Relaxed structures: I-4 Ti3Ge(110) on C2/c Ta6S(001)

1 cell of Ti3Ge(110) on 1 of Ta6S(001), with [001] along [010]; the film is strained by +2.5% and −1.7% in the plane and −0.1% along its normal. The learned potential PET-MAD placed the film on the substrate, for up to three pairs of terminations. DFT then relaxed up to 6 Å on each side of the interface, with the rest of the substrate held and the rest of the film rigid, and the same atoms of each slab alone.

The interface (8 Ge, 4 S, 24 Ta and 24 Ti atoms), relaxed in r2SCAN+rVV10:
60
Lattice="5.2564 0 0 2.6282 7.0803 0 0 0 40.32" pbc="T T F"
Ta 4.61 0.224 7.07
S 2.896 5.116 7.308
Ta 2.279 1.582 7.883
S 4.875 2.19 8.316
Ta 6.048 5.462 8.723
Ta 3.472 6.879 9.273
Ta 3.391 3.836 9.357
Ta 3.474 0.844 10.285
Ta 6.181 2.867 10.359
Ta 4.765 5.347 11.282
Ta 2.137 5.418 11.312
Ta 0.948 0.828 12.151
Ta 3.404 2.899 12.262
Ta 6.03 6.974 13.188
Ta 6.114 3.836 13.305
Ta 3.458 5.557 13.939
S 4.799 1.751 13.975
Ta 1.797 1.62 15.136
S 5.716 5.456 15.095
Ta 4.423 3.366 15.756
Ta 4.489 0.22 15.894
Ta 1.889 4.301 16.737
Ta 4.34 6.378 16.937
Ta 3.121 1.757 17.788
Ta 5.741 1.808 17.832
Ta 4.363 4.359 18.682
Ta 7.133 6.363 18.781
Ta 1.73 3.535 19.503
Ti 1.867 0.206 20
Ti 4.347 2.19 20.455
Ti 3.412 4.741 21.299
Ge 7.229 6.937 21.393
Ge 1.829 2.27 21.687
Ti 5.959 4.669 22.015
Ti 2.721 0.344 23.148
Ti 5.27 1.869 23.551
Ti 2.97 6.036 23.611
Ti 2.822 3.351 23.796
Ti 5.161 4.852 24.763
Ge 4.084 -0.001 25.327
Ti 1.459 0.331 25.81
Ge 1.234 2.906 25.819
Ti 3.889 2.4 26.219
Ti 2.718 4.933 26.351
Ti 5.345 4.489 27.765
Ti 6.517 7.021 27.898
Ti 1.458 2.011 28.308
Ge 3.861 6.516 28.298
Ge 4.111 2.409 28.832
Ti 2.45 4.55 29.266
Ti 5.257 0.457 30.403
Ti 5.502 6.084 30.49
Ti 2.643 1.917 30.907
Ti 5.521 3.369 30.859
Ti 2.411 4.863 32.003
Ge 4.026 7.065 32.556
Ti 4.01 0.35 32.808
Ge 3.907 2.883 33.178
Ti 1.318 2.456 33.265
Ti 5.249 4.993 33.337

The slab of C2/c Ta6S(001) alone (4 S and 24 Ta atoms), relaxed in r2SCAN+rVV10:
28
Lattice="5.2564 0 0 2.6282 7.0803 0 0 0 25.6" pbc="T T F"
Ta 4.61 0.224 6.613
S 2.896 5.116 6.852
Ta 2.279 1.582 7.427
S 4.875 2.19 7.86
Ta 6.048 5.462 8.266
Ta 3.472 6.879 8.816
Ta 3.391 3.836 8.901
Ta 3.474 0.844 9.829
Ta 6.181 2.867 9.902
Ta 4.765 5.347 10.826
Ta 2.137 5.418 10.855
Ta 0.948 0.828 11.694
Ta 3.404 2.899 11.805
Ta 6.03 6.974 12.731
Ta 6.114 3.836 12.848
S 4.819 1.729 13.524
Ta 3.458 5.557 13.483
S 5.732 5.455 14.61
Ta 1.802 1.628 14.717
Ta 4.412 3.345 15.314
Ta 4.476 0.234 15.477
Ta 1.842 4.244 16.262
Ta 4.321 6.329 16.422
Ta 3.112 1.781 17.409
Ta 5.752 1.805 17.458
Ta 4.426 4.33 18.102
Ta 7.071 6.189 18.184
Ta 1.817 3.651 19.02

The strained slab of I-4 Ti3Ge(110) alone (8 Ge and 24 Ti atoms), relaxed in r2SCAN+rVV10:
32
Lattice="5.2564 0 0 2.6282 7.0803 0 0 0 25.6" pbc="T T F"
Ti 2.671 4.451 6.578
Ge 6.528 6.515 6.728
Ti 3.907 6.961 6.655
Ti 3.987 1.999 7.018
Ge 1.4 2.367 7.248
Ti 5.058 4.539 7.887
Ti 2.654 0.448 8.951
Ti 2.914 6.041 9.025
Ti 2.857 3.354 9.338
Ti 5.272 1.884 9.423
Ti 5.096 4.861 10.585
Ge 6.761 7.023 11.023
Ti 1.481 0.331 11.546
Ge 1.255 2.906 11.555
Ti 3.911 2.401 11.956
Ti 2.739 4.934 12.087
Ti 5.367 4.49 13.501
Ti 6.538 7.022 13.634
Ti 1.48 2.012 14.044
Ge 3.883 6.517 14.035
Ge 4.133 2.41 14.568
Ti 2.472 4.551 15.002
Ti 5.279 0.458 16.14
Ti 5.524 6.085 16.227
Ti 2.664 1.917 16.644
Ti 5.542 3.37 16.595
Ti 2.433 4.863 17.74
Ge 4.047 7.066 18.293
Ti 4.031 0.35 18.544
Ge 3.929 2.884 18.915
Ti 1.34 2.456 19.002
Ti 5.271 4.994 19.073

The interface (8 Ge, 4 S, 24 Ta and 24 Ti atoms), relaxed in r2SCAN+rVV10:
60
Lattice="5.2564 0 0 2.6282 7.0803 0 0 0 40.32" pbc="T T F"
Ta 3.451 3.481 7.131
Ta 3.414 0.95 8.033
Ta 6.102 2.875 8.057
Ta 4.775 5.341 8.68
Ta 2.15 5.388 8.704
Ta 0.897 0.805 9.688
Ta 3.422 2.932 9.882
Ta 6.05 6.947 10.678
Ta 6.11 3.837 10.813
Ta 3.465 5.542 11.399
S 4.804 1.736 11.527
Ta 1.798 1.643 12.633
S 5.709 5.446 12.604
Ta 4.399 3.363 13.268
Ta 4.482 0.225 13.385
Ta 1.857 4.309 14.312
Ta 4.31 6.367 14.4
Ta 3.129 1.77 15.27
Ta 5.761 1.839 15.299
Ta 4.378 4.349 16.163
Ta 7.06 6.368 16.32
Ta 1.859 3.412 17.188
Ta 1.758 0.156 17.3
Ta 4.493 2.246 17.95
S 5.711 5.155 18.279
S 2.232 1.747 18.917
Ta 3.231 5.168 18.855
Ta 3.982 0.086 19.497
Ti 1.357 0.315 20.669
Ti 2.562 2.947 20.78
Ti 5.287 4.897 20.904
Ge 5.081 2.31 20.989
Ge 2.641 5.406 21.503
Ti 3.701 0.398 22.238
Ti 3.868 3.364 23.174
Ti 1.461 1.914 23.25
Ti 6.485 4.777 23.589
Ti 4.045 6.241 23.588
Ti 3.646 0.704 24.825
Ge 5.316 2.869 25.241
Ti 2.661 3.242 25.757
Ge 2.436 5.817 25.766
Ti 5.091 5.312 26.166
Ti 1.292 0.764 26.298
Ti 3.919 0.321 27.712
Ti 5.091 2.853 27.845
Ge 2.435 2.348 28.245
Ti 2.661 4.923 28.255
Ge 5.313 5.321 28.779
Ti 1.024 0.381 29.213
Ti 4.076 1.915 30.438
Ti 6.459 3.369 30.351
Ti 6.723 6.281 30.806
Ti 3.845 4.829 30.855
Ti 0.985 0.694 31.951
Ge 2.599 2.897 32.504
Ti 5.212 3.261 32.755
Ge 5.109 5.795 33.125
Ti 2.521 5.367 33.212
Ti 3.823 0.824 33.284

The slab of C2/c Ta6S(001) alone (4 S and 24 Ta atoms), relaxed in r2SCAN+rVV10:
28
Lattice="5.2564 0 0 2.6282 7.0803 0 0 0 25.6" pbc="T T F"
Ta 3.451 3.481 6.699
Ta 3.414 0.95 7.601
Ta 6.102 2.875 7.625
Ta 4.775 5.341 8.248
Ta 2.15 5.388 8.272
Ta 0.897 0.805 9.256
Ta 3.422 2.932 9.45
Ta 6.05 6.947 10.246
Ta 6.11 3.837 10.382
Ta 3.465 5.542 10.967
S 4.804 1.736 11.095
Ta 1.798 1.643 12.201
S 5.709 5.446 12.172
Ta 4.399 3.363 12.836
Ta 4.482 0.225 12.953
Ta 1.869 4.301 13.876
Ta 4.301 6.363 13.991
Ta 3.111 1.753 14.828
Ta 5.753 1.823 14.855
Ta 4.347 4.35 15.754
Ta 7.1 6.328 15.927
Ta 1.728 3.373 16.705
Ta 1.766 0.337 17.075
Ta 4.364 1.954 17.341
S 5.71 5.276 17.904
Ta 3.365 4.801 18.345
Ta 7.32 6.943 18.731
S 2.547 2.452 18.951
